Relaxed structures from a DFT study of interstitial C near the interface of SiO2 on the polar faces of 4H-SiC

They can include metastable forms and reference structures, such as a clean host or a free molecule. Learned potentials proposed many of the starting structures, and made any amorphous part.

A periodic cell (C92H8O63Si120, charge +1, net moment 1 μB), relaxed in HSE06:
283
Lattice="11.0972 0 0 -0.4268 11.089 0 -0.8096 0.6209 25.9901" pbc="T T T"
Si 0.544 3.38 0.321
C 1.959 2.242 0.467
C 4.047 4.633 0.524
C 4.928 1.616 0.641
C 9.882 2.959 0.622
C 10.829 0.101 0.74
C 6.146 6.849 0.72
C 3.153 7.611 0.662
C 8.254 9.02 0.708
C 2.311 10.526 0.739
C 7.893 0.99 0.757
C 7.023 3.88 0.809
C 9.227 6.031 0.79
C 0.173 8.299 0.824
C 5.282 9.799 0.783
Si 3.609 2.887 1.193
Si 1.448 0.635 1.324
Si 5.737 5.124 1.325
C 1.069 5.406 1.346
Si 2.863 5.892 1.295
Si 7.857 7.306 1.344
Si 7.001 10.3 1.296
Si 6.571 2.163 1.381
Si 8.747 4.301 1.381
Si 4.873 8.083 1.352
Si 1.888 8.816 1.367
Si 9.956 9.508 1.382
Si 4.019 11.033 1.359
Si 9.595 1.337 1.452
Si -0.271 6.668 1.542
C 0.794 4.218 1.951
C 3.588 2.929 3.14
C 1.46 0.72 3.209
C 5.729 5.134 3.218
C 2.814 5.906 3.224
C 7.876 7.338 3.235
C 4.882 8.104 3.233
C 1.898 8.84 3.247
C 7.024 10.334 3.203
C 4.021 11.06 3.238
C 9.588 1.432 3.291
C 6.577 2.175 3.254
C 0.615 3.754 3.283
C 8.752 4.377 3.26
C 9.984 9.564 3.261
C -0.257 6.656 3.375
Si 3.173 1.208 3.848
Si 6.592 8.598 3.849
Si 6.158 0.45 3.873
Si 0.197 1.944 3.864
Si 8.289 2.662 3.894
Si 5.298 3.41 3.852
Si 2.412 4.203 3.892
Si 7.44 5.616 3.865
Si 4.492 6.39 3.89
Si 1.498 7.124 3.903
Si 9.55 7.872 3.937
Si 3.604 9.337 3.881
Si 0.605 10.071 3.876
Si 8.717 10.794 3.897
Si 10.396 4.952 3.972
C 3.178 1.206 5.749
C 0.2 1.953 5.749
C 5.303 3.411 5.748
C 6.59 8.597 5.743
C 6.163 0.445 5.757
C 8.292 2.666 5.768
C 2.348 4.162 5.765
C 10.431 4.895 5.814
C 7.444 5.625 5.753
C 4.469 6.382 5.769
C 1.491 7.112 5.78
C 9.571 7.857 5.802
C 3.605 9.335 5.768
C 0.615 10.073 5.767
C 8.721 10.799 5.773
Si 1.475 0.713 6.395
Si 9.579 1.437 6.381
Si 6.58 2.165 6.384
Si 3.615 2.916 6.408
Si 0.636 3.666 6.397
Si 8.715 4.39 6.399
Si 5.733 5.139 6.384
Si 2.77 5.889 6.416
Si -0.223 6.63 6.405
Si 7.856 7.361 6.386
Si 4.889 8.107 6.397
Si 1.904 8.843 6.406
Si 10.004 9.58 6.414
Si 7.014 10.312 6.403
Si 4.031 11.058 6.398
C 9.58 1.426 8.25
C 1.474 0.708 8.283
C 6.58 2.156 8.261
C 3.613 2.914 8.294
C 0.644 3.659 8.263
C 8.726 4.386 8.263
C 5.727 5.139 8.256
C 2.759 5.874 8.297
C -0.215 6.617 8.266
C 7.856 7.362 8.25
C 4.886 8.1 8.28
C 1.903 8.834 8.287
C 10.01 9.573 8.289
C 7.014 10.312 8.288
C 4.031 11.054 8.288
Si 9.158 6.145 8.841
Si -0.238 0.213 8.915
Si 7.876 0.949 8.92
Si 1.908 2.432 8.935
Si 10.039 3.135 8.86
Si 6.989 3.884 8.852
Si 4.034 4.637 8.934
Si 1.051 5.378 8.927
Si 6.161 6.861 8.906
Si 3.187 7.602 8.932
Si 0.195 8.338 8.916
Si 8.294 9.078 8.913
Si 5.308 9.818 8.934
Si 2.328 10.559 8.921
Si 4.883 1.68 8.952
C 10.053 3.118 10.714
C 6.982 3.871 10.695
C 9.16 6.145 10.681
C 7.88 0.949 10.826
C 1.907 2.436 10.834
C 4.038 4.633 10.831
C 1.051 5.367 10.826
C 6.163 6.855 10.793
C 3.192 7.596 10.828
C 0.192 8.323 10.797
C 8.295 9.071 10.8
C 5.308 9.812 10.831
C 2.324 10.553 10.804
C -0.669 11.303 10.801
C 4.88 1.675 10.872
Si 8.731 4.378 11.102
Si 1.471 0.702 11.417
Si 5.771 5.116 11.4
Si -0.259 6.586 11.406
Si 7.881 7.324 11.397
Si 1.895 8.827 11.426
Si 10.012 9.57 11.402
Si 7.021 10.305 11.446
Si 9.587 1.451 11.465
Si 6.606 2.187 11.461
Si 3.601 2.924 11.511
Si 0.602 3.645 11.468
Si 2.764 5.869 11.464
Si 4.901 8.086 11.475
Si 4.019 11.024 11.487
C 8.74 4.356 12.823
C 1.475 0.697 13.27
C 5.819 5.099 13.274
C -0.284 6.551 13.299
C 7.902 7.288 13.285
C 1.878 8.816 13.295
C 10.015 9.579 13.266
C 7.022 10.298 13.329
C 9.583 1.471 13.437
C 6.622 2.194 13.387
C 0.563 3.644 13.414
C 2.786 5.879 13.363
C 4.92 8.075 13.409
C 4.016 10.999 13.403
C 3.583 2.938 13.466
Si 7.639 5.455 13.798
Si 9.597 7.833 13.847
Si 8.356 2.9 13.883
Si 10.194 4.812 13.851
Si 4.558 6.316 13.929
Si 1.421 7.091 13.899
Si 0.617 10.064 13.886
Si 8.729 10.792 13.938
Si 6.168 0.443 13.964
Si 3.159 1.163 13.973
Si 0.225 1.89 14.002
Si 5.35 3.431 13.966
Si 2.248 4.213 14.042
Si 6.666 8.544 13.965
Si 3.555 9.233 14.038
C 8.721 4.426 15.138
H 1.258 7.163 15.345
O 9.546 7.957 15.474
O 0.666 10.223 15.528
O 6.054 0.431 15.576
O 2.948 1.035 15.601
O 5.515 3.641 15.593
O 4.802 6.175 15.554
O 6.998 8.571 15.592
O 8.736 10.521 15.566
O 0.43 1.667 15.66
O 1.998 4.489 15.655
O 3.326 8.949 15.651
Si 8.493 9.01 16.131
Si 1.524 0.546 16.229
H 8.706 4.466 16.223
Si 5.191 4.926 16.522
Si 6.23 0.719 17.139
H 10.411 1.759 17.08
Si 2.405 5.14 17.088
O 2.437 6.752 17.076
Si 3.079 8.242 17.106
O 7.457 1.748 17.304
O 3.885 4.584 17.405
O 6.278 5.276 17.658
O 8.76 8.929 17.697
O 4.902 1.419 17.754
O 4.537 8.169 17.782
O 6.091 10.374 17.844
O 1.2 11.472 17.83
O 10.025 1.516 17.931
O 2.086 9.087 18.062
O 1.513 4.583 18.314
Si 8.612 2.116 18.366
O 8.709 3.736 18.503
Si 5.588 9.044 18.622
O 8.952 6.441 18.685
Si 8.395 7.947 18.922
Si 1.473 10.296 18.941
O 6.785 8.043 19.035
Si 4.572 2.192 19.14
O 3.013 2.587 19.244
Si 5.889 5.017 19.25
O 5.504 3.459 19.401
Si 8.701 5.037 19.466
Si 1.904 3.684 19.614
H 4.839 5.905 19.739
O 0.091 9.957 19.7
O 8.185 1.391 19.752
O 4.87 9.544 19.965
O 0.553 2.956 20.126
O 7.235 5.203 20.131
O 2.513 10.648 20.153
O 4.963 1.149 20.303
O 9.061 8.523 20.263
O 9.803 4.8 20.619
Si 4.06 10.742 20.651
Si -1 9.611 20.836
O 2.45 4.622 20.852
Si 8.692 1.099 21.247
Si -0.491 3.53 21.227
O 9.251 10.904 21.321
O 9.573 2.392 21.687
O 1.035 6.632 21.776
O -0.28 8.918 22.125
O 7.369 0.885 22.185
Si 1.656 5.18 22.15
O 4.518 10.624 22.205
O 0.437 4.124 22.434
Si 0.139 7.517 22.785
Si 5.628 11.487 23.018
O 9.915 6.636 23.181
O 2.524 5.444 23.499
O 5.238 1.569 23.748
O 8.425 4.372 24.01
O 1.055 7.739 24.129
O 2.711 1.448 24.32
O 9.518 1.958 24.281
O 4.086 3.665 24.269
Si 9.431 5.647 24.348
O 5.069 5.958 24.335
O 3.876 8.117 24.31
O 6.661 8.2 24.328
O 2.227 9.981 24.294
O 6.149 10.616 24.272
O -0.033 11.352 24.321
O 8.709 10.305 24.353
Si 3.664 5.151 24.606
Si 4.117 2.15 24.726
Si 5.285 7.483 24.842
Si 2.36 8.456 24.782
Si 7.29 9.644 24.839
Si 8.479 3.022 24.94
Si 1.476 11.259 24.876
Si 9.573 11.608 24.866
O -0.322 4.959 24.994
O 7.194 2.055 25.345
H 1.42 2.567 25.438
O 8.669 6.673 25.366
H 6.226 4.506 25.705
H -0.675 8.832 25.724
H 4.455 10.423 25.68

A periodic cell (C92H8O63Si120), relaxed in HSE06:
283
Lattice="11.0972 0 0 -0.4268 11.089 0 -0.8096 0.6209 25.9901" pbc="T T T"
Si 0.586 3.66 0.308
C 1.905 2.344 0.517
C 4.044 4.64 0.541
C 9.946 3.042 0.648
C 4.919 1.623 0.652
C 6.136 6.857 0.727
C 3.138 7.609 0.667
C 8.258 9.029 0.714
C 10.834 0.109 0.752
C 7.923 1.026 0.777
C 7.004 3.883 0.808
C 9.192 6.037 0.792
C 0.173 8.24 0.841
C 5.286 9.808 0.791
C 2.294 10.553 0.752
Si 3.586 2.905 1.227
Si 1.438 0.693 1.334
Si 5.721 5.128 1.331
C 1.035 5.183 1.323
Si 2.796 5.863 1.301
Si 7.851 7.311 1.343
Si 7.014 10.319 1.301
Si 6.568 2.169 1.387
Si 8.723 4.31 1.377
Si 4.861 8.085 1.355
Si 1.875 8.816 1.371
Si 9.973 9.491 1.382
Si 4.014 11.039 1.364
Si 9.637 1.388 1.464
Si -0.251 6.543 1.525
C 1.26 4.217 2.381
C 1.474 0.721 3.229
C 3.68 2.867 3.166
C 5.714 5.134 3.227
C 2.849 5.952 3.23
C 7.875 7.34 3.236
C 4.897 8.111 3.238
C 7.037 10.337 3.208
C 4.031 11.041 3.246
C 9.617 1.437 3.311
C 6.6 2.159 3.263
C 0.429 3.687 3.349
C 8.667 4.385 3.256
C 1.897 8.832 3.253
C 9.995 9.558 3.264
C -0.259 6.62 3.366
Si 2.498 4.167 3.766
Si 6.602 8.603 3.846
Si 6.165 0.442 3.874
Si 3.195 1.19 3.861
Si 0.224 1.923 3.935
Si 8.296 2.656 3.895
Si 5.335 3.395 3.865
Si 10.304 4.923 3.947
Si 7.409 5.623 3.862
Si 4.497 6.402 3.892
Si 1.498 7.101 3.897
Si 9.565 7.853 3.919
Si 3.607 9.324 3.88
Si 0.616 10.067 3.874
Si 8.73 10.794 3.894
C 2.354 4.153 5.708
C 6.594 8.593 5.746
C 6.166 0.438 5.763
C 3.183 1.193 5.762
C 0.2 1.923 5.8
C 8.298 2.657 5.777
C 5.317 3.406 5.761
C 10.421 4.883 5.805
C 7.442 5.622 5.757
C 4.476 6.378 5.775
C 1.489 7.101 5.779
C 9.574 7.848 5.795
C 3.608 9.325 5.773
C 0.621 10.063 5.773
C 8.725 10.791 5.777
Si 1.482 0.696 6.41
Si 9.579 1.424 6.393
Si 6.586 2.158 6.386
Si 3.612 2.917 6.388
Si 0.647 3.661 6.366
Si 8.715 4.384 6.397
Si 5.736 5.135 6.385
Si 2.769 5.869 6.388
Si -0.225 6.614 6.391
Si 7.861 7.355 6.379
Si 4.893 8.099 6.395
Si 1.906 8.828 6.4
Si 10.009 9.569 6.406
Si 7.018 10.305 6.401
Si 4.035 11.048 6.399
C 1.481 0.696 8.297
C 9.579 1.416 8.262
C 6.583 2.148 8.267
C 3.614 2.909 8.287
C 0.65 3.655 8.251
C 8.727 4.379 8.267
C 5.731 5.133 8.262
C 2.762 5.864 8.286
C -0.214 6.609 8.261
C 7.861 7.356 8.25
C 4.891 8.093 8.283
C 1.907 8.825 8.288
C 10.013 9.565 8.289
C 7.018 10.305 8.292
C 4.036 11.045 8.294
Si 9.162 6.138 8.836
Si 7.878 0.942 8.923
Si 4.883 1.675 8.945
Si 1.911 2.427 8.926
Si 10.045 3.13 8.851
Si 6.991 3.877 8.851
Si 4.035 4.63 8.925
Si 1.055 5.37 8.914
Si 6.165 6.854 8.902
Si 3.19 7.59 8.922
Si 0.198 8.328 8.909
Si 8.299 9.07 8.909
Si 5.312 9.811 8.932
Si 2.333 10.548 8.923
Si -0.662 11.293 8.915
C 10.058 3.113 10.711
C 6.985 3.864 10.697
C 9.164 6.139 10.68
C 7.882 0.942 10.831
C 1.91 2.43 10.832
C 4.04 4.627 10.828
C 1.055 5.361 10.822
C 6.168 6.849 10.794
C 3.195 7.588 10.825
C 0.196 8.316 10.796
C 8.298 9.065 10.801
C 5.313 9.806 10.832
C 2.329 10.545 10.808
C -0.665 11.295 10.804
C 4.883 1.67 10.871
Si 8.736 4.371 11.097
Si 1.475 0.696 11.412
Si 5.774 5.11 11.395
Si -0.255 6.579 11.399
Si 7.885 7.317 11.393
Si 1.899 8.819 11.422
Si 10.016 9.562 11.399
Si 7.025 10.298 11.444
Si 9.591 1.445 11.46
Si 6.608 2.181 11.458
Si 3.604 2.919 11.504
Si 0.607 3.64 11.46
Si 2.767 5.862 11.456
Si 4.904 8.08 11.469
Si 4.023 11.018 11.484
C 8.744 4.35 12.819
C 1.479 0.693 13.268
C 5.822 5.094 13.272
C -0.28 6.545 13.297
C 7.905 7.282 13.284
C 1.882 8.81 13.294
C 10.02 9.572 13.266
C 7.025 10.292 13.33
C 9.587 1.466 13.437
C 6.624 2.189 13.388
C 0.568 3.639 13.412
C 2.789 5.874 13.359
C 4.923 8.07 13.408
C 4.02 10.994 13.403
C 3.586 2.934 13.464
Si 10.198 4.806 13.846
Si 7.643 5.449 13.793
Si 9.601 7.827 13.844
Si 8.36 2.895 13.879
Si 4.561 6.312 13.923
Si 1.425 7.085 13.895
Si 0.621 10.059 13.884
Si 8.733 10.786 13.935
Si 6.172 0.438 13.962
Si 3.163 1.16 13.968
Si 0.229 1.886 13.998
Si 5.352 3.427 13.963
Si 2.252 4.209 14.037
Si 6.669 8.538 13.961
Si 3.559 9.229 14.034
C 8.724 4.421 15.135
H 1.262 7.156 15.341
O 9.548 7.951 15.473
O 0.671 10.22 15.527
O 6.057 0.423 15.576
O 2.952 1.033 15.598
O 5.517 3.639 15.592
O 4.805 6.174 15.551
O 7 8.566 15.591
O 8.739 10.516 15.565
O 0.433 1.665 15.658
O 2.005 4.489 15.652
O 3.333 8.951 15.651
Si 8.495 9.004 16.127
Si 1.529 0.545 16.224
H 8.707 4.461 16.22
Si 5.195 4.926 16.518
Si 6.229 0.719 17.137
H 10.409 1.753 17.08
Si 2.41 5.143 17.083
O 2.444 6.756 17.074
Si 3.084 8.247 17.105
O 7.456 1.749 17.3
O 3.89 4.587 17.403
O 4.9 1.423 17.746
O 6.282 5.28 17.653
O 8.76 8.925 17.693
O 4.54 8.174 17.788
O 1.209 11.476 17.825
O 10.02 1.51 17.93
O 6.09 10.379 17.85
O 2.088 9.09 18.061
O 1.517 4.592 18.309
Si 8.609 2.115 18.367
O 8.709 3.736 18.497
Si 5.589 9.049 18.631
O 8.951 6.439 18.681
Si 8.398 7.947 18.923
Si 1.477 10.302 18.94
O 6.788 8.047 19.04
Si 4.573 2.196 19.134
O 3.018 2.6 19.24
Si 5.893 5.018 19.245
O 5.511 3.459 19.39
Si 8.705 5.034 19.464
Si 1.907 3.697 19.614
H 4.842 5.904 19.735
O 0.088 9.971 19.687
O 8.175 1.393 19.75
O 4.872 9.548 19.974
O 0.555 2.956 20.104
O 7.239 5.203 20.127
O 2.517 10.651 20.152
O 4.964 1.152 20.293
O 9.073 8.521 20.257
O 9.808 4.794 20.612
Si 4.062 10.75 20.66
O 2.448 4.639 20.847
Si -0.996 9.619 20.832
Si 8.682 1.1 21.249
Si -0.484 3.522 21.217
O 9.238 10.902 21.306
O 9.576 2.388 21.672
O 1.009 6.623 21.787
O -0.259 8.937 22.109
O 7.359 0.894 22.181
Si 1.654 5.181 22.161
O 4.516 10.645 22.212
O 0.454 4.101 22.412
Si 0.12 7.528 22.788
Si 5.624 11.507 23.038
O 9.849 6.699 23.141
O 2.519 5.444 23.506
O 5.234 1.582 23.769
O 8.37 4.395 24.002
O 1.04 7.748 24.125
O 2.7 1.467 24.333
O 9.534 1.994 24.287
O 4.086 3.675 24.271
Si 9.382 5.677 24.298
O 5.049 5.977 24.337
O 3.861 8.139 24.313
O 6.647 8.218 24.334
O 2.205 9.994 24.305
O 6.151 10.632 24.281
O -0.04 11.369 24.321
O 8.702 10.337 24.359
Si 3.655 5.155 24.63
Si 4.107 2.165 24.75
O -0.35 4.954 24.814
Si 2.343 8.469 24.797
Si 5.269 7.499 24.854
Si 7.292 9.659 24.851
Si 1.463 11.281 24.892
Si 9.571 11.641 24.88
Si 8.52 3.073 24.971
O 7.238 2.093 25.367
O 8.668 6.683 25.366
H 1.327 2.671 25.473
H 6.195 4.496 25.704
H -0.66 8.795 25.738
H 4.457 10.434 25.688

A periodic cell (C92H8O63Si120), relaxed in HSE06:
283
Lattice="11.0972 0 0 -0.4268 11.089 0 -0.8096 0.6209 25.9901" pbc="T T T"
Si 0.562 3.663 0.319
C 4.049 4.64 0.545
C 1.902 2.38 0.576
C 9.924 3.027 0.616
C 10.828 0.129 0.749
C 4.926 1.621 0.653
C 6.13 6.86 0.731
C 3.11 7.583 0.693
C 8.248 9.037 0.717
C 7.909 1.02 0.769
C 7.021 3.893 0.817
C 9.19 6.048 0.788
C 0.162 8.295 0.82
C 5.269 9.8 0.796
C 2.288 10.567 0.765
Si 3.62 2.905 1.223
Si 5.73 5.13 1.334
C 0.982 5.21 1.326
Si 2.776 5.821 1.344
Si 7.847 7.317 1.344
Si 6.999 10.317 1.302
Si 1.43 0.705 1.351
Si 6.576 2.179 1.389
Si 8.756 4.315 1.396
Si 4.843 8.073 1.363
Si 1.867 8.826 1.378
Si 9.961 9.519 1.383
Si 4.011 11.041 1.371
Si 9.622 1.393 1.452
Si -0.259 6.609 1.489
C 0.342 4.453 2.381
C 1.463 0.723 3.241
C 3.682 2.898 3.156
C 5.722 5.138 3.23
C 7.872 7.344 3.238
C 4.878 8.099 3.245
C 7.027 10.336 3.21
C 9.604 1.45 3.301
C 6.601 2.16 3.265
C 8.675 4.369 3.274
C 2.81 5.88 3.252
C -0.261 6.711 3.348
C 1.899 8.836 3.258
C 9.985 9.585 3.264
C 4.028 11.049 3.251
C 0.819 3.596 3.361
Si 10.347 4.952 3.827
Si 6.592 8.598 3.848
Si 6.162 0.446 3.877
Si 3.19 1.203 3.858
Si 0.199 1.93 3.938
Si 8.292 2.659 3.903
Si 5.343 3.401 3.861
Si 2.495 4.134 3.893
Si 7.422 5.623 3.871
Si 4.479 6.382 3.893
Si 1.488 7.109 3.899
Si 9.555 7.886 3.924
Si 3.604 9.33 3.885
Si 0.611 10.069 3.881
Si 8.721 10.808 3.893
C 10.447 4.888 5.74
C 6.595 8.596 5.748
C 6.17 0.441 5.766
C 3.189 1.2 5.765
C 0.206 1.925 5.802
C 8.304 2.658 5.78
C 5.323 3.406 5.761
C 2.378 4.149 5.779
C 7.449 5.628 5.761
C 4.478 6.378 5.778
C 1.499 7.102 5.781
C 9.575 7.856 5.798
C 3.611 9.329 5.777
C 0.623 10.064 5.778
C 8.726 10.797 5.777
Si 1.487 0.698 6.412
Si 9.584 1.428 6.397
Si 6.594 2.161 6.389
Si 3.632 2.91 6.417
Si 0.645 3.667 6.369
Si 8.739 4.391 6.372
Si 5.744 5.136 6.386
Si 2.779 5.878 6.411
Si -0.22 6.611 6.373
Si 7.864 7.36 6.382
Si 4.895 8.101 6.397
Si 1.909 8.83 6.404
Si 10.01 9.573 6.409
Si 7.021 10.308 6.402
Si 4.04 11.051 6.402
C 1.487 0.699 8.299
C 9.586 1.418 8.265
C 6.591 2.15 8.27
C 3.627 2.907 8.306
C 0.652 3.658 8.253
C 8.742 4.383 8.252
C 5.737 5.134 8.263
C 2.769 5.87 8.301
C -0.208 6.608 8.251
C 7.865 7.359 8.252
C 4.895 8.095 8.285
C 1.912 8.827 8.291
C 10.018 9.568 8.291
C 7.023 10.307 8.293
C 4.042 11.047 8.297
Si 7.004 3.88 8.845
Si 9.169 6.14 8.832
Si 7.885 0.943 8.925
Si 1.916 2.429 8.93
Si 10.051 3.133 8.853
Si 4.044 4.632 8.933
Si 1.058 5.373 8.916
Si 6.171 6.857 8.904
Si 3.196 7.595 8.93
Si 0.203 8.328 8.906
Si 8.304 9.073 8.911
Si 5.318 9.812 8.934
Si 2.339 10.551 8.925
Si -0.656 11.295 8.918
Si 4.894 1.674 8.955
C 10.063 3.115 10.713
C 6.994 3.867 10.694
C 9.17 6.141 10.678
C 7.889 0.944 10.833
C 1.916 2.432 10.835
C 4.048 4.629 10.835
C 1.06 5.363 10.824
C 6.173 6.851 10.796
C 3.201 7.591 10.831
C 0.201 8.317 10.795
C 8.304 9.066 10.802
C 5.318 9.807 10.835
C 2.335 10.547 10.811
C -0.659 11.297 10.806
C 4.89 1.67 10.878
Si 8.742 4.374 11.098
Si 1.48 0.698 11.415
Si 5.782 5.112 11.396
Si -0.249 6.581 11.4
Si 7.891 7.319 11.393
Si 1.904 8.821 11.424
Si 10.022 9.564 11.4
Si 7.03 10.3 11.446
Si 9.597 1.447 11.462
Si 6.617 2.183 11.46
Si 3.61 2.92 11.508
Si 0.612 3.642 11.463
Si 2.773 5.865 11.46
Si 4.91 8.082 11.472
Si 4.029 11.019 11.488
C 8.75 4.353 12.821
C 1.485 0.694 13.271
C 5.829 5.095 13.274
C -0.275 6.547 13.297
C 7.911 7.284 13.285
C 1.886 8.812 13.296
C 10.025 9.574 13.267
C 7.031 10.294 13.332
C 9.592 1.468 13.438
C 6.631 2.191 13.39
C 0.573 3.641 13.414
C 2.794 5.875 13.362
C 4.929 8.071 13.411
C 4.025 10.995 13.406
C 3.592 2.935 13.467
Si 10.204 4.808 13.848
Si 7.649 5.452 13.795
Si 9.606 7.828 13.845
Si 8.366 2.897 13.881
Si 4.567 6.313 13.925
Si 1.429 7.087 13.896
Si 0.626 10.06 13.886
Si 8.738 10.788 13.937
Si 6.177 0.439 13.964
Si 3.168 1.161 13.972
Si 0.234 1.888 14.001
Si 5.359 3.428 13.965
Si 2.257 4.21 14.039
Si 6.675 8.54 13.963
Si 3.564 9.23 14.036
C 8.73 4.424 15.137
H 1.265 7.158 15.343
O 9.554 7.952 15.474
O 0.675 10.221 15.529
O 6.06 0.424 15.577
O 2.956 1.034 15.602
O 5.522 3.639 15.594
O 4.81 6.174 15.553
O 7.006 8.566 15.592
O 8.745 10.517 15.566
O 0.437 1.666 15.661
O 2.009 4.489 15.654
O 3.335 8.951 15.653
Si 8.501 9.005 16.128
Si 1.532 0.545 16.227
H 8.713 4.464 16.221
Si 5.2 4.926 16.52
Si 6.232 0.719 17.138
H 10.413 1.752 17.086
Si 2.415 5.143 17.085
O 2.447 6.755 17.075
Si 3.085 8.246 17.106
O 7.459 1.749 17.299
O 3.894 4.587 17.405
O 6.286 5.278 17.656
O 8.765 8.925 17.695
O 4.904 1.422 17.751
O 4.542 8.173 17.787
O 6.094 10.377 17.849
O 1.21 11.475 17.828
O 10.022 1.507 17.933
O 2.089 9.088 18.062
O 1.521 4.591 18.311
Si 8.611 2.113 18.369
O 8.712 3.733 18.5
Si 5.592 9.048 18.629
O 8.953 6.438 18.68
Si 8.401 7.945 18.922
Si 1.476 10.3 18.942
O 6.79 8.046 19.037
Si 4.577 2.195 19.138
O 3.022 2.6 19.243
Si 5.897 5.016 19.248
O 5.515 3.458 19.395
Si 8.709 5.034 19.465
Si 1.911 3.696 19.617
O 8.172 1.388 19.749
H 4.846 5.902 19.738
O 0.089 9.968 19.692
O 4.874 9.547 19.971
O 0.558 2.955 20.105
O 7.243 5.202 20.129
O 2.517 10.648 20.153
O 4.964 1.15 20.298
O 9.073 8.518 20.258
O 9.813 4.795 20.611
Si 4.062 10.745 20.66
Si -0.998 9.616 20.835
O 2.449 4.639 20.851
Si 8.68 1.098 21.248
Si -0.482 3.521 21.216
O 9.236 10.9 21.308
O 9.575 2.387 21.665
O 1.008 6.622 21.791
O -0.265 8.932 22.114
O 7.355 0.893 22.181
Si 1.653 5.18 22.164
O 4.516 10.634 22.211
O 0.454 4.098 22.414
Si 0.112 7.522 22.791
Si 5.619 11.504 23.035
O 9.845 6.688 23.14
O 2.517 5.442 23.511
O 5.216 1.579 23.754
O 8.369 4.383 23.98
O 1.026 7.741 24.133
O 2.688 1.473 24.349
O 9.508 1.978 24.268
O 4.086 3.677 24.278
Si 9.375 5.666 24.297
O 5.048 5.98 24.338
O 3.843 8.132 24.333
O 6.633 8.225 24.337
O 2.191 9.986 24.338
O 6.144 10.64 24.285
O -0.045 11.374 24.326
O 8.697 10.332 24.362
Si 3.655 5.159 24.633
Si 4.104 2.164 24.748
O -0.351 4.946 24.819
Si 2.324 8.455 24.819
Si 8.496 3.06 24.949
Si 5.26 7.502 24.861
Si 7.283 9.663 24.855
Si 1.454 11.284 24.906
Si 9.563 11.64 24.878
O 7.209 2.087 25.355
O 8.641 6.666 25.356
H 1.322 2.734 25.523
H 6.212 4.508 25.713
H -0.663 8.869 25.716
H 4.439 10.425 25.693
